Relaxed structures: P-3m1 Mg3Sb2(0001) on F-43m InSb(111)A

4 cells of Mg3Sb2(0001) on 4 of InSb(111)A, with [1-210] along [10-1]; the film is strained by +1.2% and +1.2% in the plane and −0.7% along its normal. The learned potential PET-MAD placed the film on the substrate, for up to three pairs of terminations. DFT then relaxed up to 6 Å on each side of the interface, with the rest of the substrate held and the rest of the film rigid, and the same atoms of each slab alone.

The interface (24 In, 48 Mg and 56 Sb atoms), relaxed in r2SCAN+rVV10:
128
Lattice="9.2313 0 0 -4.6157 7.9946 0 0 0 64" pbc="T T F"
In 9.188 0.015 6.685
Sb -2.288 3.994 9.218
Sb 2.289 3.996 9.223
Sb 0.003 7.962 9.219
Sb 4.62 7.984 9.622
In 2.422 1.385 10.28
In 6.815 1.385 10.279
In 4.617 5.19 10.278
In -0.002 5.319 10.266
Sb 2.308 1.332 13.133
Sb 6.923 1.332 13.133
Sb 0 5.33 13.133
Sb 4.616 5.33 13.133
In 0 2.665 14.075
In 4.616 2.665 14.075
In -2.308 6.662 14.075
In 2.308 6.662 14.075
Sb 0 2.665 16.902
Sb 4.616 2.665 16.902
Sb -2.308 6.662 16.902
Sb 2.308 6.662 16.902
In 0 0 17.844
In 4.616 0 17.844
In -2.308 3.997 17.844
In 2.308 3.997 17.844
Sb 0 0 20.67
Sb 4.616 0 20.67
Sb -2.308 3.997 20.67
Sb 2.308 3.997 20.67
In 2.308 1.332 21.613
In 6.923 1.332 21.613
In 0 5.33 21.613
In 4.616 5.33 21.613
Sb 2.302 1.338 24.429
Sb 6.925 1.334 24.43
Sb 4.612 5.339 24.428
Sb -0.011 5.339 24.455
In 4.613 2.671 25.331
In -0.002 2.673 25.364
In -2.318 6.673 25.38
In 2.302 6.665 25.364
Sb 0.006 2.344 28.169
Sb 4.624 2.666 28.17
Sb 2.591 6.824 28.168
Sb -2.69 6.887 28.177
In -2.154 4.126 28.803
In 2.156 4.089 28.813
In -0.032 7.806 28.802
Mg -0.013 2.519 31.002
Mg -2.448 6.746 31.006
Mg 2.429 6.753 31.002
Mg 4.604 2.675 31.108
Sb -2.281 4.032 31.872
Sb 2.246 4.037 31.867
Sb -0.015 7.96 31.872
Sb 9.22 0.009 32.165
Mg -0.004 5.333 33.513
Mg 2.271 1.297 33.602
Mg 6.973 1.303 33.62
Mg 4.628 5.381 33.6
Sb 0.02 2.671 35.237
Sb 4.633 2.652 35.171
Sb -2.274 6.639 35.24
Sb 2.309 6.637 35.236
Mg -2.293 3.986 36.203
Mg 2.323 3.986 36.203
Mg -4.6 7.983 36.203
Mg 0.015 7.983 36.203
Mg 0.015 2.653 38.133
Mg 4.631 2.653 38.133
Mg -2.293 6.65 38.133
Mg 2.323 6.65 38.133
Sb -2.293 3.985 39.117
Sb 2.322 3.985 39.117
Sb -4.601 7.983 39.117
Sb 0.015 7.983 39.117
Mg 2.323 1.321 40.746
Mg 6.939 1.321 40.746
Mg 0.015 5.318 40.746
Mg 4.631 5.318 40.746
Sb 0.015 2.653 42.375
Sb 4.631 2.653 42.375
Sb -2.292 6.65 42.375
Sb 2.323 6.65 42.375
Mg -2.293 3.986 43.359
Mg 2.323 3.986 43.359
Mg -4.6 7.983 43.359
Mg 0.015 7.983 43.359
Mg 0.015 2.653 45.289
Mg 4.631 2.653 45.289
Mg -2.293 6.65 45.289
Mg 2.323 6.65 45.289
Sb -2.293 3.985 46.272
Sb 2.322 3.985 46.272
Sb -4.601 7.983 46.272
Sb 0.015 7.983 46.272
Mg 2.323 1.321 47.902
Mg 6.939 1.321 47.902
Mg 0.015 5.318 47.902
Mg 4.631 5.318 47.902
Sb 0.015 2.653 49.531
Sb 4.631 2.653 49.531
Sb -2.292 6.65 49.531
Sb 2.323 6.65 49.531
Mg -2.293 3.986 50.514
Mg 2.323 3.986 50.514
Mg -4.6 7.983 50.514
Mg 0.015 7.983 50.514
Mg 0.015 2.653 52.444
Mg 4.631 2.653 52.444
Mg -2.293 6.65 52.444
Mg 2.323 6.65 52.444
Sb -2.292 3.986 53.426
Sb 2.324 3.986 53.426
Sb -4.599 7.983 53.426
Sb 0.016 7.983 53.426
Mg 2.324 1.331 54.995
Mg 6.94 1.331 54.995
Mg 0.016 5.328 54.995
Mg 4.632 5.328 54.995
Sb 0.009 2.656 56.73
Sb 4.625 2.656 56.73
Sb -2.298 6.653 56.73
Sb 2.317 6.653 56.73
Mg -2.299 3.987 57.385
Mg 2.317 3.987 57.385
Mg -4.607 7.985 57.385
Mg 0.009 7.985 57.385

The strained slab of P-3m1 Mg3Sb2(0001) alone (48 Mg and 32 Sb atoms), relaxed in r2SCAN+rVV10:
80
Lattice="9.2313 0 0 -4.6157 7.9946 0 0 0 40.32" pbc="T T F"
Mg -2.328 6.674 7.048
Mg -0.022 2.68 7.057
Mg 4.593 2.675 7.051
Mg 2.29 6.676 7.053
Sb 4.592 0.013 7.682
Sb 9.21 0.017 7.682
Sb 2.283 4.014 7.682
Sb 6.895 4.013 7.682
Mg 2.304 1.325 9.435
Mg 6.92 1.328 9.437
Mg 0 5.328 9.435
Mg 4.616 5.322 9.432
Sb 0.003 2.656 11.055
Sb 4.619 2.655 11.056
Sb -2.304 6.652 11.056
Sb 2.312 6.653 11.055
Mg 2.306 3.991 12.037
Mg 6.922 3.991 12.037
Mg -0.002 7.988 12.037
Mg 4.614 7.988 12.037
Mg -0.002 2.658 13.967
Mg 4.614 2.658 13.967
Mg -2.31 6.656 13.967
Mg 2.306 6.656 13.967
Sb 2.305 3.991 14.95
Sb 6.921 3.991 14.95
Sb -0.002 7.988 14.95
Sb 4.613 7.988 14.95
Mg 2.306 1.326 16.58
Mg 6.921 1.326 16.58
Mg -0.002 5.323 16.58
Mg 4.614 5.323 16.58
Sb -0.002 2.659 18.209
Sb 4.614 2.659 18.209
Sb -2.31 6.656 18.209
Sb 2.306 6.656 18.209
Mg 2.306 3.991 19.192
Mg 6.922 3.991 19.192
Mg -0.002 7.988 19.192
Mg 4.614 7.988 19.192
Mg -0.002 2.658 21.122
Mg 4.614 2.658 21.122
Mg -2.31 6.656 21.122
Mg 2.306 6.656 21.122
Sb 2.305 3.991 22.105
Sb 6.921 3.991 22.105
Sb -0.002 7.988 22.105
Sb 4.613 7.988 22.105
Mg 2.306 1.326 23.735
Mg 6.921 1.326 23.735
Mg -0.002 5.323 23.735
Mg 4.614 5.323 23.735
Sb -0.002 2.659 25.364
Sb 4.614 2.659 25.364
Sb -2.31 6.656 25.364
Sb 2.306 6.656 25.364
Mg 2.306 3.991 26.347
Mg 6.922 3.991 26.347
Mg -0.002 7.988 26.347
Mg 4.614 7.988 26.347
Mg -0.002 2.658 28.277
Mg 4.614 2.658 28.277
Mg -2.31 6.656 28.277
Mg 2.306 6.656 28.277
Sb 2.307 3.991 29.26
Sb 6.923 3.991 29.26
Sb -0.001 7.989 29.26
Sb 4.615 7.989 29.26
Mg 2.307 1.336 30.829
Mg 6.923 1.336 30.829
Mg -0.001 5.333 30.829
Mg 4.615 5.333 30.829
Sb -0.008 2.661 32.564
Sb 4.608 2.661 32.564
Sb -2.316 6.658 32.564
Sb 2.3 6.658 32.564
Mg 2.3 3.993 33.218
Mg 6.916 3.993 33.218
Mg -0.008 7.99 33.218
Mg 4.608 7.99 33.218

The interface (24 In, 48 Mg and 56 Sb atoms), relaxed in r2SCAN+rVV10:
128
Lattice="9.2313 0 0 -4.6157 7.9946 0 0 0 64" pbc="T T F"
Sb 4.703 0.044 7.539
Sb 9.156 0.042 7.543
Sb 6.927 3.902 7.54
In 2.316 0.722 8.83
In 6.93 1.331 8.836
In -0.515 5.628 8.826
In 5.147 5.63 8.832
Sb 2.31 1.347 11.586
Sb 0.013 5.321 11.587
Sb 4.603 5.32 11.587
Sb 6.924 1.331 11.65
In 0 2.665 12.545
In 4.616 2.665 12.545
In -2.308 6.662 12.545
In 2.308 6.662 12.545
Sb 0 2.665 15.371
Sb 4.616 2.665 15.371
Sb -2.308 6.662 15.371
Sb 2.308 6.662 15.371
In 0 0 16.313
In 4.616 0 16.313
In -2.308 3.997 16.313
In 2.308 3.997 16.313
Sb 0 0 19.14
Sb 4.616 0 19.14
Sb -2.308 3.997 19.14
Sb 2.308 3.997 19.14
In 2.308 1.332 20.082
In 6.923 1.332 20.082
In 0 5.33 20.082
In 4.616 5.33 20.082
Sb 2.308 1.332 22.909
Sb 6.923 1.332 22.909
Sb 0 5.33 22.909
Sb 4.616 5.33 22.909
In -0.022 2.659 23.806
In 4.635 2.658 23.799
In 2.306 6.676 23.811
In -2.31 6.668 23.872
Sb -0.017 2.807 26.619
Sb 4.75 2.777 26.613
Sb 2.338 6.883 26.662
Sb -2.283 6.784 26.793
In 2.379 4.15 27.272
In 0.018 0.199 27.761
In 4.645 0.181 27.771
In -2.262 4.104 27.794
Sb 2.324 2.689 29.675
Mg 2.352 5.863 29.869
Mg -2.254 6.954 29.975
Sb -2.278 4.119 30.696
Sb 0.352 7.779 30.681
Sb 4.376 7.766 30.672
Mg -0.01 2.51 31.286
Mg 4.683 2.508 31.284
Sb 2.34 4.172 32.161
Mg -0.192 5.563 32.413
Mg 4.871 5.562 32.419
Mg 6.962 0.642 32.954
Mg 2.328 0.99 33.012
Sb -2.275 6.215 34.35
Sb -0.038 2.145 34.387
Sb 4.709 2.139 34.384
Sb 2.345 6.23 34.531
Mg 2.336 3.534 35.427
Mg 6.951 3.534 35.427
Mg 0.028 7.532 35.427
Mg 4.644 7.532 35.427
Mg 0.028 2.202 37.357
Mg 4.643 2.202 37.357
Mg -2.28 6.199 37.357
Mg 2.335 6.199 37.357
Sb 2.335 3.534 38.341
Sb 6.951 3.534 38.341
Sb 0.027 7.532 38.341
Sb 4.643 7.532 38.341
Mg 2.335 0.869 39.97
Mg 6.951 0.869 39.97
Mg 0.028 4.867 39.97
Mg 4.643 4.867 39.97
Sb 0.028 2.202 41.599
Sb 4.644 2.202 41.599
Sb -2.28 6.199 41.599
Sb 2.336 6.199 41.599
Mg 2.336 3.534 42.583
Mg 6.951 3.534 42.583
Mg 0.028 7.532 42.583
Mg 4.644 7.532 42.583
Mg 0.028 2.202 44.513
Mg 4.643 2.202 44.513
Mg -2.28 6.199 44.513
Mg 2.335 6.199 44.513
Sb 2.335 3.534 45.496
Sb 6.951 3.534 45.496
Sb 0.027 7.532 45.496
Sb 4.643 7.532 45.496
Mg 2.335 0.869 47.126
Mg 6.951 0.869 47.126
Mg 0.028 4.867 47.126
Mg 4.643 4.867 47.126
Sb 0.028 2.202 48.755
Sb 4.644 2.202 48.755
Sb -2.28 6.199 48.755
Sb 2.336 6.199 48.755
Mg 2.336 3.534 49.738
Mg 6.951 3.534 49.738
Mg 0.028 7.532 49.738
Mg 4.644 7.532 49.738
Mg 0.028 2.202 51.668
Mg 4.643 2.202 51.668
Mg -2.28 6.199 51.668
Mg 2.335 6.199 51.668
Sb 2.337 3.535 52.651
Sb 6.952 3.535 52.651
Sb 0.029 7.532 52.651
Sb 4.644 7.532 52.651
Mg 2.337 0.88 54.219
Mg 6.952 0.88 54.219
Mg 0.029 4.877 54.219
Mg 4.645 4.877 54.219
Sb 0.022 2.204 55.955
Sb 4.638 2.204 55.955
Sb -2.286 6.202 55.955
Sb 2.33 6.202 55.955
Mg 2.33 3.536 56.609
Mg 6.945 3.536 56.609
Mg 0.022 7.534 56.609
Mg 4.637 7.534 56.609
